Relaxed surfaces of Mg2HfIn3 (Cmmm)

Miller indices refer to the conventional cell with roughly a = 4.4 Å, b = 13.6 Å, c = 4.4 Å. A slab's termination, or an adsorbate's site, needn't be the most stable one. Unless it was free, the lattice is the bulk crystal's, which may come from another functional.

A (010) slab (2 Hf, 6 In and 4 Mg atoms), relaxed in RPBE:
12
Lattice="4.3806 0 0 0 4.5218 0 0 0 26.4969" pbc="T T F"
In 2.19 0 7.406
Mg 0 2.261 7.42
In 2.19 2.261 9.693
Hf 0 0 9.787
In 2.19 0 12.062
Mg 0 2.261 12.076
Mg 0 0 14.421
In 2.19 2.261 14.435
Hf 0 2.261 16.71
In 2.19 0 16.804
Mg 0 0 19.077
In 2.19 2.261 19.091

A (010) slab with H added as an adsorbate (1 H, 4 Hf, 12 In and 8 Mg atoms), relaxed in RPBE with the first 16 atoms held:
25
Lattice="4.3806 4.5218 0 -4.3806 4.5218 0 0 0 26.4969" pbc="T T F"
Mg 0 2.261 6.17
In -2.19 4.522 6.156
In 2.19 4.522 6.156
Mg 0 6.783 6.17
In -2.19 2.261 8.443
In 2.19 2.261 8.443
Hf 0 0 8.537
Hf 0 4.522 8.537
Mg 0 2.261 10.826
In -2.19 4.522 10.812
In 2.19 4.522 10.812
Mg 0 6.783 10.826
Mg 0 0 13.171
In -2.19 2.261 13.185
In 2.19 2.261 13.185
Mg 0 4.522 13.171
Hf -0.001 2.26 15.364
Hf 0 6.783 15.526
In -2.191 4.523 15.63
In 2.19 4.52 15.631
H -0.007 2.258 17.285
Mg 0.002 0.243 17.826
Mg 0 4.276 17.826
In -1.897 6.782 18.115
In 1.899 6.782 18.113

A (010) slab with H added as an adsorbate (1 H, 4 Hf, 12 In and 8 Mg atoms), relaxed in RPBE with the first 16 atoms held:
25
Lattice="4.3806 4.5218 0 -4.3806 4.5218 0 0 0 26.4969" pbc="T T F"
Mg 0 2.261 6.17
In -2.19 4.522 6.156
In 2.19 4.522 6.156
Mg 0 6.783 6.17
In -2.19 2.261 8.443
In 2.19 2.261 8.443
Hf 0 0 8.537
Hf 0 4.522 8.537
Mg 0 2.261 10.826
In -2.19 4.522 10.812
In 2.19 4.522 10.812
Mg 0 6.783 10.826
Mg 0 0 13.171
In -2.19 2.261 13.185
In 2.19 2.261 13.185
Mg 0 4.522 13.171
In 2.19 4.521 15.341
In -2.19 4.522 15.479
Hf 0 2.261 15.557
Hf 0 6.783 15.557
In 2.19 2.75 17.834
In 2.19 6.293 17.837
Mg -3.961 4.521 17.927
Mg -0.419 4.521 17.927
H -2.19 4.515 18.862

A (010) slab with OH added as an adsorbate (1 H, 4 Hf, 12 In, 8 Mg and 1 O atoms), relaxed in RPBE with the first 16 atoms held:
26
Lattice="4.3806 4.5218 0 -4.3806 4.5218 0 0 0 26.4969" pbc="T T F"
Mg 0 2.261 6.17
In -2.19 4.522 6.156
In 2.19 4.522 6.156
Mg 0 6.783 6.17
In -2.19 2.261 8.443
In 2.19 2.261 8.443
Hf 0 0 8.537
Hf 0 4.522 8.537
Mg 0 2.261 10.826
In -2.19 4.522 10.812
In 2.19 4.522 10.812
Mg 0 6.783 10.826
Mg 0 0 13.171
In -2.19 2.261 13.185
In 2.19 2.261 13.185
Mg 0 4.522 13.171
In -2.195 4.518 15.284
In 2.195 4.523 15.499
Hf 0.002 2.263 15.582
Hf -0.001 6.779 15.583
In -2.187 2.839 17.802
In -2.191 6.187 17.804
Mg 0.455 4.515 17.988
Mg 3.931 4.513 17.985
O 2.195 4.511 19.093
H 2.195 4.485 20.061

A (010) slab (4 Hf, 12 In and 8 Mg atoms), relaxed in RPBE with the first 16 atoms held:
24
Lattice="4.3806 4.5218 0 -4.3806 4.5218 0 0 0 26.4969" pbc="T T F"
Mg 0 2.261 6.17
In -2.19 4.522 6.156
In 2.19 4.522 6.156
Mg 0 6.783 6.17
In -2.19 2.261 8.443
In 2.19 2.261 8.443
Hf 0 0 8.537
Hf 0 4.522 8.537
Mg 0 2.261 10.826
In -2.19 4.522 10.812
In 2.19 4.522 10.812
Mg 0 6.783 10.826
Mg 0 0 13.171
In -2.19 2.261 13.185
In 2.19 2.261 13.185
Mg 0 4.522 13.171
Hf 0 2.263 15.458
Hf 0 6.784 15.458
In -2.19 4.523 15.569
In 2.191 4.523 15.563
Mg 0.002 0.001 17.818
Mg -0.002 4.523 17.819
In -2.19 2.261 17.851
In 2.19 2.263 17.851

A (131) slab (5 Hf, 15 In and 10 Mg atoms), relaxed in r2SCAN+rVV10:
30
Lattice="6.157 0 0 1.4247 8.1513 0 0 0 25.153" pbc="T T F"
Mg 6.219 7.373 7.195
Mg 3.174 1.893 7.309
In 6.308 2.029 7.315
In 4.732 4.641 7.318
In 3.099 7.284 7.326
Hf 1.654 4.646 7.716
Mg 0.151 0.169 9.929
In 3.271 0.223 9.986
In 1.658 2.845 10.028
In 6.224 5.648 10.012
Hf 4.727 2.912 10.061
Mg 3.204 5.681 10.083
Hf 1.73 1.18 12.576
In 4.809 1.18 12.576
In 3.224 3.869 12.579
Mg 6.303 3.908 12.59
In 1.661 6.641 12.574
Mg 4.739 6.602 12.563
Mg 1.681 4.83 15.07
In 4.818 4.863 15.141
Hf 6.315 7.599 15.092
In 3.227 7.665 15.125
In 6.346 2.136 15.167
Mg 3.309 2.19 15.224
Hf 3.232 5.864 17.437
In 3.309 0.33 17.838
Mg 0.287 0.466 17.844
In 1.786 3.226 17.827
In 6.31 5.87 17.835
Mg 4.823 3.138 17.958

A (151) slab (6 Hf, 18 In and 12 Mg atoms), relaxed in r2SCAN+rVV10:
36
Lattice="6.157 0 0 -1.7302 10.2142 0 0 0 26.4799" pbc="T T F"
Mg 1.63 6.251 7.524
In 4.835 6.403 7.57
In 3.201 8.894 8
Hf 0.128 8.828 8.433
Mg 0.205 1.302 8.568
In 3.257 1.217 8.713
Mg 4.688 3.835 9.27
In 1.591 3.886 9.446
Hf 3.169 6.482 10.161
In 0.105 6.48 10.278
In -1.506 9.179 10.862
Mg 1.668 9.185 10.964
Mg 1.722 1.545 11.485
In 4.852 1.604 11.546
In 3.239 4.162 12.124
Hf 0.167 4.184 12.256
In 1.655 6.796 12.909
Mg 4.698 6.818 12.894
In 0.075 9.502 13.571
Mg 3.189 9.48 13.586
Hf 3.293 1.899 14.224
In 0.222 1.922 14.356
In 4.765 4.48 14.934
Mg 1.739 4.539 14.995
Mg 0.062 7.113 15.516
In 3.236 7.119 15.617
In 1.625 9.818 16.202
Hf -1.438 9.816 16.319
In 1.869 2.198 17.034
Mg 4.929 2.248 17.21
In 0.203 4.867 17.767
Mg 3.255 4.781 17.912
Hf 1.603 7.47 18.047
In 4.687 7.404 18.48
In 3.053 9.895 18.91
Mg 0.1 10.047 18.956

A (010) slab (2 Hf, 6 In and 4 Mg atoms), relaxed in r2SCAN+rVV10:
12
Lattice="4.2993 0 0 0 4.4073 0 0 0 26.2095" pbc="T T F"
Mg 0 2.204 7.386
In 2.15 0 7.487
Hf 0 0 9.749
In 2.15 2.204 9.666
In 2.15 0 11.961
Mg 0 2.204 11.99
Mg 0 0 14.22
In 2.15 2.204 14.249
In 2.15 0 16.544
Hf 0 2.204 16.46
In 2.15 2.204 18.722
Mg 0 0 18.824

A (110) slab (8 Hf, 24 In and 16 Mg atoms), relaxed in r2SCAN+rVV10:
48
Lattice="7.0703 0 0 0 8.5987 0 0 0 31.7512" pbc="T T F"
In 0.53 6.449 7.626
Mg 5.528 4.377 8.17
Mg 5.528 8.521 8.17
In 3.385 2.15 8.747
In 3.455 6.449 8.833
Hf 1.389 4.323 9.639
Hf 1.389 8.575 9.639
In 6.364 2.15 9.979
In 6.339 6.449 10.403
Mg 4.223 0.04 10.953
Mg 4.223 4.259 10.953
In 2.078 2.15 11.646
In 2.109 6.449 11.698
Mg 6.985 0.055 12.382
Mg 6.985 4.245 12.382
In 4.862 2.15 13.061
In 4.864 6.449 13.095
Hf 2.734 0.013 13.777
Hf 2.734 4.287 13.777
In 0.624 2.15 14.502
In 0.618 6.449 14.47
Mg 5.569 0.001 15.167
Mg 5.569 4.298 15.167
In 3.461 2.15 15.864
In 3.408 6.449 15.887
Mg 1.299 -0.001 16.584
Mg 1.299 4.3 16.584
In 6.244 6.449 17.25
In 6.251 2.15 17.281
Hf 4.135 4.312 17.974
Hf 4.135 8.586 17.974
In 2.005 2.15 18.656
In 2.007 6.449 18.691
Mg 6.954 4.354 19.369
Mg 6.954 8.544 19.369
In 4.759 2.15 20.054
In 4.79 6.449 20.106
Mg 2.645 4.34 20.798
Mg 2.645 8.558 20.798
In 0.529 2.15 21.348
In 0.504 6.449 21.772
Hf 5.479 0.024 22.112
Hf 5.479 4.276 22.112
In 3.414 2.15 22.918
In 3.483 6.449 23.004
Mg 1.34 0.077 23.581
Mg 1.34 4.222 23.581
In 6.338 2.15 24.125

A (152) slab (14 Hf, 42 In and 28 Mg atoms), relaxed in r2SCAN+rVV10:
84
Lattice="9.8073 0 0 -0.1918 16.5487 0 0 0 25.981" pbc="T T F"
In 8.963 1.896 7.695
Mg 0.035 4.831 7.807
Mg 9.647 12.962 7.786
In 0.926 7.848 7.951
In 0.849 16.069 7.999
In 2.771 13.496 8.291
In 2.898 5.272 8.407
Hf 1.931 2.376 8.518
Hf 1.831 10.638 8.502
Mg 3.766 16.47 8.538
Mg 3.873 8.193 8.563
In 4.792 11.154 8.786
In 4.869 2.917 8.883
Mg 5.713 14.06 9.04
Mg 5.803 5.809 9.172
In 6.799 0.515 9.358
In 6.722 8.805 9.46
Hf 7.738 3.406 9.941
Hf 7.608 11.68 9.921
In 8.518 14.629 9.931
In 8.638 6.353 9.996
Mg 9.557 9.281 10.317
Mg 9.721 0.993 10.472
In 0.871 4.048 10.711
In 0.72 12.28 10.662
Mg 1.818 6.94 10.835
Mg 1.694 15.195 10.808
In 2.801 9.809 11.139
In 2.877 1.568 11.19
Hf 3.616 12.801 11.378
Hf 3.752 4.526 11.524
In 4.73 7.43 11.646
In 4.56 15.7 11.598
Mg 5.728 2.095 11.903
Mg 5.637 10.4 11.942
In 6.546 13.366 12.131
In 6.68 5.089 12.21
Mg 7.64 8.043 12.428
Mg 7.51 16.321 12.358
In 8.655 2.722 12.748
In 8.564 10.984 12.747
Hf 9.495 13.921 12.947
Hf 9.64 5.632 13.034
In 0.864 0.282 13.233
In 0.764 8.57 13.234
Mg 1.818 3.232 13.623
Mg 1.688 11.51 13.553
In 2.648 14.464 13.771
In 2.781 6.187 13.85
Mg 3.691 9.153 14.039
Mg 3.792 0.91 14.078
In 4.598 12.124 14.335
In 4.768 3.853 14.383
Hf 5.576 15.028 14.457
Hf 5.712 6.752 14.603
In 6.643 1.436 14.791
In 6.527 9.744 14.842
Mg 7.51 12.613 15.146
Mg 7.634 4.358 15.173
In 8.608 7.273 15.319
In 8.457 15.505 15.27
Mg 9.606 2.012 15.509
Mg 9.578 10.273 15.664
In 0.81 4.924 16.05
In 0.69 13.201 15.985
Hf 1.59 16.147 16.04
Hf 1.72 7.873 16.06
In 2.606 10.749 16.521
In 2.72 2.489 16.623
Mg 3.525 13.744 16.809
Mg 3.615 5.493 16.941
In 4.651 0.088 17.098
In 4.535 8.399 17.195
Mg 5.562 3.083 17.443
Mg 5.455 11.36 17.418
Hf 7.589 0.629 17.463
Hf 7.497 8.915 17.479
In 6.43 14.281 17.574
In 6.557 6.057 17.69
In 8.479 3.484 17.982
In 8.402 11.705 18.03
Mg 9.488 6.591 18.195
Mg 9.292 14.722 18.174
In 0.557 1.108 18.286

A (111) slab (5 Hf, 15 In and 10 Mg atoms), relaxed in r2SCAN+rVV10:
30
Lattice="6.157 0 0 -1.5774 6.8921 0 0 0 29.0013" pbc="T T F"
In 4.587 1.708 7.53
Mg 1.54 1.751 7.455
In 4.65 6.163 8.309
Hf 1.575 6.287 8.691
In 0.09 3.727 9.2
Mg 3.14 3.689 9.397
In 1.618 1.154 10.512
Mg 4.761 1.223 10.526
In 1.65 5.53 11.532
Hf 4.708 5.506 11.509
Mg 0.168 2.995 12.447
In 3.233 3.009 12.483
Mg 1.718 0.481 13.517
In 4.804 0.464 13.517
Hf 1.73 4.831 14.501
In 4.809 4.831 14.501
In 0.234 2.305 15.484
Mg 3.32 2.289 15.485
In 0.227 6.653 16.518
Mg 3.292 6.667 16.554
In 1.81 4.132 17.47
Hf 4.909 4.156 17.493
Mg 0.277 1.546 18.475
In 3.42 1.615 18.489
Mg 0.32 5.973 19.604
In 3.371 5.934 19.801
Hf 1.885 3.374 20.311
In 4.967 3.499 20.692
Mg 3.497 1.018 21.546
In 0.451 1.061 21.471

A (171) slab (7 Hf, 21 In and 14 Mg atoms), relaxed in r2SCAN+rVV10:
42
Lattice="6.157 0 0 1.2719 12.6948 0 0 0 26.9542" pbc="T T F"
Mg 1.669 4.613 7.582
In 4.899 4.722 7.654
In 3.227 7.159 8.406
Hf 6.303 7.05 8.829
Mg 4.755 1.977 9.029
In 1.636 2.042 9.121
Mg 4.641 9.683 9.397
In 1.537 9.576 9.525
Hf 3.21 4.492 10.248
In 6.312 4.457 10.329
Mg 2.956 12.062 10.516
In 6.048 12.092 10.688
In 4.65 7.04 11.284
Mg 1.664 7.032 11.394
In 3.212 1.844 11.784
Hf 6.3 1.837 11.834
Mg 6.152 9.491 12.328
In 3.108 9.541 12.384
In 1.676 4.349 12.944
Mg 4.715 4.356 12.953
In 1.501 11.971 13.477
Hf 4.58 11.971 13.477
Mg 3.172 6.892 14.002
In 6.211 6.899 14.01
In 4.78 1.707 14.57
Mg 1.735 1.757 14.626
Hf 1.588 9.412 15.12
In 4.675 9.404 15.17
Mg 6.223 4.216 15.56
In 3.237 4.208 15.67
In 3.112 11.851 16.266
Mg 6.203 11.881 16.438
In 1.575 6.791 16.625
Hf 4.677 6.757 16.707
In 0.193 1.672 17.429
Mg 3.246 1.565 17.558
In 6.252 9.207 17.833
Mg 3.132 9.272 17.925
Hf 1.584 4.198 18.125
In 4.66 4.089 18.548
In 2.988 6.527 19.301
Mg 6.218 6.635 19.372

A (021) slab (8 Hf, 24 In and 16 Mg atoms), relaxed in r2SCAN+rVV10:
48
Lattice="8.2749 0 0 -2.3474 8.4964 0 0 0 29.4851" pbc="T T F"
In 5.292 6.05 7.73
Mg 3.843 1.021 8.072
Mg 2.391 5.277 8.1
In 0.597 0.145 8.637
In -0.593 4.44 8.62
Hf 4.855 3.688 9.478
Hf 3.71 7.823 9.494
In 1.944 2.778 9.625
In 0.715 7.101 9.68
Mg 7.282 2.014 10.347
Mg 6.139 6.268 10.65
In 4.318 1.194 11.115
In 3.08 5.422 11.149
Mg 1.333 0.394 11.656
Mg 0.171 4.595 11.651
In 5.543 3.811 12.387
In 4.367 8.07 12.399
Hf 2.566 2.977 12.867
Hf 1.384 7.257 12.877
In -0.325 2.199 13.518
In -1.476 6.449 13.586
Mg 5.006 1.391 14.134
Mg 3.841 5.624 14.133
In 2.088 0.588 14.741
In 0.945 4.823 14.744
Mg 6.302 4.019 15.352
Mg 5.12 8.283 15.352
In 2.162 7.458 15.899
In 3.358 3.212 15.967
Hf 0.468 2.433 16.618
Hf -0.698 6.649 16.608
In 5.765 1.6 17.098
In 4.594 5.837 17.086
Mg 2.863 0.816 17.834
Mg 1.7 5.017 17.829
In 5.881 8.485 18.336
In 6.991 4.217 18.37
Mg 2.822 7.639 18.835
Mg 4.027 3.397 19.138
In -0.029 6.806 19.805
In 1.09 2.632 19.86
Hf 6.453 1.722 20.007
Hf 5.251 6.084 19.991
In 2.437 5.266 20.848
In 3.626 0.971 20.865
Mg 0.642 0.134 21.385
Mg -0.809 4.39 21.413
In 3.669 7.857 21.755

A (152) slab (7 Hf, 21 In and 14 Mg atoms), relaxed in r2SCAN+rVV10 with the first 16 atoms held:
42
Lattice="8.2749 0 0 0.1137 9.8066 0 0 0 25.7232" pbc="T T F"
In 6.739 2.845 10.9
Hf 3.807 3.822 11.164
In 0.876 4.798 11.428
Mg 6.217 5.774 11.691
In 3.277 6.751 11.948
Mg 0.337 7.727 12.206
In 5.679 8.704 12.469
Hf 2.747 9.68 12.733
In 7.977 0.85 12.997
Mg 5.044 1.826 13.259
In 2.104 2.803 13.517
Mg 7.438 3.779 13.775
In 4.505 4.756 14.038
Hf 1.574 5.732 14.301
In 6.917 6.709 14.565
Mg 3.984 7.685 14.828
Mg 3.499 0.014 7.57
In 0.398 1.05 7.73
In 2.993 2.923 8.102
Hf 5.876 1.961 8.245
Mg 0.08 3.985 8.354
In 5.395 4.922 8.564
Mg 2.504 5.872 8.903
In 7.791 6.83 9.209
Hf 4.929 7.76 9.676
In 1.982 8.707 9.747
Mg 7.354 9.658 10.065
In 4.236 0.888 10.416
Mg 1.352 1.894 10.576
In 1.124 8.663 15.061
Mg 6.339 9.662 15.26
In 3.343 0.886 15.769
Hf 0.406 1.815 15.793
In 5.779 2.772 16.312
Mg 2.822 3.705 16.607
In 8.165 4.672 16.857
Mg 5.208 5.632 17.14
Hf 7.681 7.628 17.239
In 2.26 6.603 17.381
In 4.85 8.543 17.722
Mg 1.877 9.509 17.938
In 7.13 0.617 18.031

A (021) slab (4 Hf, 12 In and 8 Mg atoms), relaxed in r2SCAN+rVV10 with the first 8 atoms held:
24
Lattice="4.4073 0 0 2.2037 7.9761 0 0 0 28.8849" pbc="T T F"
Hf 2.204 3.341 12.332
In 2.204 0.3 12.938
Mg 4.407 5.233 13.542
In 4.407 2.182 14.142
Mg 2.204 7.108 14.743
In 2.204 4.065 15.347
Hf 2.204 1.024 15.953
In 4.407 5.958 16.559
Mg 4.407 3.677 7.535
In 4.407 0.426 8.023
Hf 2.204 5.527 8.867
In 2.204 2.464 9.128
Mg 4.407 7.48 9.865
In 4.407 4.426 10.546
Mg 4.407 1.407 11.072
In 2.204 6.399 11.758
Mg 4.407 2.931 17.226
In 2.204 7.897 17.761
Mg 2.204 4.743 18.331
In 2.204 1.766 19.177
Hf 4.407 6.719 19.453
In 4.407 3.715 20.406
Mg 4.407 0.653 20.825
In 2.204 5.601 21.147

A (331) slab (8 Hf, 24 In and 16 Mg atoms), relaxed in r2SCAN+rVV10:
48
Lattice="7.0703 0 0 1.3737 13.5608 0 0 0 24.2977" pbc="T T F"
In 2.005 5.843 7.42
In 6.374 1.205 7.45
Mg 4.189 3.69 7.54
Mg 2.886 12.739 7.546
In 5.153 10.335 7.567
Hf 7.143 8.117 7.875
Mg 1.353 3.095 8.503
Mg 4.108 7.701 8.459
In 3.602 0.945 8.7
In 6.326 5.447 8.716
In 2.154 10.068 8.662
Hf 7.062 12.234 8.928
Hf 5.704 2.77 10.147
In 3.573 5.034 10.146
In 0.716 0.551 10.184
Mg 1.599 7.3 10.243
Mg 4.231 11.86 10.183
In 6.407 9.617 10.273
Mg 2.845 2.352 11.403
In 0.738 4.597 11.351
Hf 5.706 6.916 11.378
In 3.595 9.166 11.4
In 4.954 0.104 11.511
Mg 1.469 11.408 11.501
In 5.066 4.195 12.787
Mg 2.854 6.451 12.796
Mg 7.175 1.946 12.895
In 7.799 8.694 12.897
Hf 5.687 10.943 12.92
In 3.585 13.262 12.947
In 4.986 8.242 14.024
In 2.233 3.747 14.114
Mg 7.162 5.999 14.114
Mg 2.724 10.56 14.054
Hf 4.316 1.528 14.15
In 7.821 12.826 14.152
Hf 4.331 5.626 15.369
In 6.417 3.353 15.597
In 2.169 7.792 15.636
In 5.067 12.412 15.582
Mg 1.596 1.203 15.795
Mg 7.286 10.158 15.839
Hf 4.25 9.742 16.423
In 6.24 7.524 16.731
Mg 5.831 0.609 16.757
In 3.645 3.093 16.847
Mg 1.437 5.12 16.751
In 2.318 12.016 16.877

A (100) slab (5 Hf, 15 In and 10 Mg atoms), relaxed in r2SCAN+rVV10:
30
Lattice="4.2993 0 0 0 13.4363 0 0 0 23.8147" pbc="T T F"
In 2.15 2.139 7.386
Mg 0 4.401 7.391
In 2.15 6.718 7.367
Mg 0 9.035 7.391
In 2.15 11.297 7.386
Hf 0 0 7.654
In 2.15 4.496 9.616
In 2.15 8.94 9.616
In 2.15 0 9.736
Mg 0 2.298 9.691
Hf 0 6.718 9.708
Mg 0 11.139 9.691
Hf 0 0 11.907
In 2.15 2.243 11.907
Mg 0 4.461 11.907
In 2.15 6.718 11.907
Mg 0 8.976 11.907
In 2.15 11.193 11.907
In 2.15 0 14.079
Mg 0 2.298 14.124
Hf 0 6.718 14.106
Mg 0 11.139 14.124
In 2.15 4.496 14.199
In 2.15 8.94 14.199
Hf 0 0 16.161
In 2.15 2.139 16.428
Mg 0 4.401 16.424
In 2.15 6.718 16.447
Mg 0 9.035 16.424
In 2.15 11.297 16.428
